Relaxed surfaces of HfSnSc (P63/mmc)

Miller indices refer to the conventional cell with roughly a = 5.0 Å, c = 5.9 Å. A slab's termination, or an adsorbate's site, needn't be the most stable one. Unless it was free, the lattice is the bulk crystal's, which may come from another functional.

A (11-20) slab (10 Hf, 10 Sc and 10 Sn atoms), relaxed in PBEsol:
30
Lattice="5.914 0 0 0 8.5911 0 0 0 24.9202" pbc="T T F"
Sn 4.436 2.682 7.401
Sc 1.479 2.981 7.385
Sc 4.436 5.61 7.385
Sn 1.479 5.909 7.401
Hf 0 0 7.677
Hf 2.957 0 7.677
Sn 1.479 1.489 9.948
Hf 0 4.296 9.888
Hf 2.957 4.296 9.888
Sn 4.436 7.102 9.948
Sc 4.436 1.416 10.052
Sc 1.479 7.175 10.052
Hf 0 0 12.46
Hf 2.957 0 12.46
Sc 1.479 2.841 12.46
Sn 4.436 2.919 12.46
Sn 1.479 5.672 12.46
Sc 4.436 5.75 12.46
Sc 4.436 1.416 14.868
Sc 1.479 7.175 14.868
Sn 1.479 1.489 14.972
Hf 0 4.296 15.032
Hf 2.957 4.296 15.032
Sn 4.436 7.102 14.972
Hf 0 0 17.244
Hf 2.957 0 17.244
Sn 4.436 2.682 17.519
Sc 1.479 2.981 17.535
Sc 4.436 5.61 17.535
Sn 1.479 5.909 17.519

A (10-10) slab (8 Hf, 8 Sc and 8 Sn atoms), relaxed in PBEsol:
24
Lattice="4.9601 0 0 0 5.914 0 0 0 30.7504" pbc="T T F"
Sc 0 1.479 7.387
Sn 0 4.436 7.524
Hf 2.48 0.038 8.928
Hf 2.48 2.919 8.928
Sn 0 1.479 10.301
Sc 0 4.436 10.404
Sc 2.48 1.479 11.782
Sn 2.48 4.436 11.813
Hf 0 2.966 13.225
Hf 0 5.905 13.225
Sn 2.48 1.479 14.649
Sc 2.48 4.436 14.67
Sc 0 1.479 16.08
Sn 0 4.436 16.101
Hf 2.48 0.009 17.525
Hf 2.48 2.948 17.525
Sn 0 1.479 18.937
Sc 0 4.436 18.968
Sc 2.48 1.479 20.346
Sn 2.48 4.436 20.449
Hf 0 2.995 21.822
Hf 0 5.876 21.822
Sn 2.48 1.479 23.227
Sc 2.48 4.436 23.364

A (21-30) slab (14 Hf, 14 Sc and 14 Sn atoms), relaxed in PBEsol:
42
Lattice="5.914 0 0 0 13.1232 0 0 0 25.8238" pbc="T T F"
Sc 1.479 12.301 7.462
Sn 4.436 12.218 7.597
Hf 2.958 9.523 8.24
Hf 5.913 9.523 8.24
Sn 1.479 6.791 8.405
Sc 4.436 6.474 8.451
Sc 1.479 3.865 8.86
Sn 4.436 3.574 9.026
Hf 0.018 0.922 9.679
Hf 2.939 0.922 9.679
Sn 1.479 11.338 10.259
Sc 4.436 11.26 10.365
Sn 4.436 8.381 10.718
Sc 1.479 8.483 10.796
Hf 0.028 5.609 11.137
Hf 2.929 5.609 11.137
Sn 1.479 2.876 11.659
Sc 4.436 2.898 11.892
Sc 1.479 0.096 12.431
Sn 4.436 0.108 12.41
Hf 0 10.311 12.912
Hf 2.957 10.311 12.912
Sn 1.479 7.391 13.413
Sc 4.436 7.403 13.393
Sc 1.479 4.601 13.932
Sn 4.436 4.623 14.165
Hf 2.985 1.89 14.687
Hf 5.886 1.89 14.687
Sc 4.436 12.139 15.028
Sn 1.479 12.242 15.106
Sc 1.479 9.362 15.459
Sn 4.436 9.284 15.565
Hf 2.975 6.577 16.145
Hf 5.896 6.577 16.145
Sn 1.479 3.925 16.798
Sc 4.436 3.634 16.964
Sn 4.436 0.708 17.419
Sc 1.479 1.025 17.373
Hf 0.001 11.099 17.584
Hf 2.956 11.099 17.584
Sn 1.479 8.404 18.227
Sc 4.436 8.321 18.362

A (10-12) slab (10 Hf, 10 Sc and 10 Sn atoms), relaxed in PBEsol:
30
Lattice="4.9601 0 0 0 10.4299 0 0 0 25.5546" pbc="T T F"
Sc 0 5.033 7.442
Sn 2.48 10.086 7.477
Hf 0 1.667 8.01
Sn 2.48 3.643 8.132
Hf 2.48 6.944 8.085
Sc 0 8.92 8.234
Sc 2.48 1.359 9.935
Sn 0 6.574 9.938
Hf 0 3.404 10.238
Hf 2.48 8.539 10.377
Sn 0 0.138 10.739
Sc 2.48 5.363 10.728
Sn 2.48 3.032 12.353
Sc 0 8.221 12.41
Hf 0 5.03 12.777
Hf 2.48 10.245 12.777
Sc 0 1.84 13.144
Sn 2.48 7.028 13.202
Sc 2.48 4.698 14.827
Sn 0 9.922 14.816
Hf 2.48 1.521 15.177
Hf 0 6.656 15.317
Sn 0 3.486 15.617
Sc 2.48 8.701 15.619
Sc 0 1.14 17.321
Sn 2.48 6.417 17.423
Hf 2.48 3.116 17.47
Hf 0 8.393 17.545
Sc 0 5.027 18.112
Sn 2.48 10.404 18.078
